Relaxed crystal structures

V5Ge4 (P212121), relaxed in r2SCAN:
{"group": "P2_12_12_1", "cell": {"a": 6.583, "b": 6.752, "c": 11.927}, "sites": [["V", "4a", 0.0662, 0.0453, 0.3924], ["V", "4a", 0.0899, 0.6595, 0.8755], ["V", "4a", 0.1074, 0.4887, 0.4975], ["V", "4a", 0.2361, 0.3418, 0.7568], ["V", "4a", 0.2495, 0.1857, 0.1463], ["Ge", "4a", 0.0399, 0.3801, 0.29], ["Ge", "4a", 0.0692, 0.0225, 0.808], ["Ge", "4a", 0.0928, 0.3032, 0.9612], ["Ge", "4a", 0.2217, 0.821, 0.0591]]}
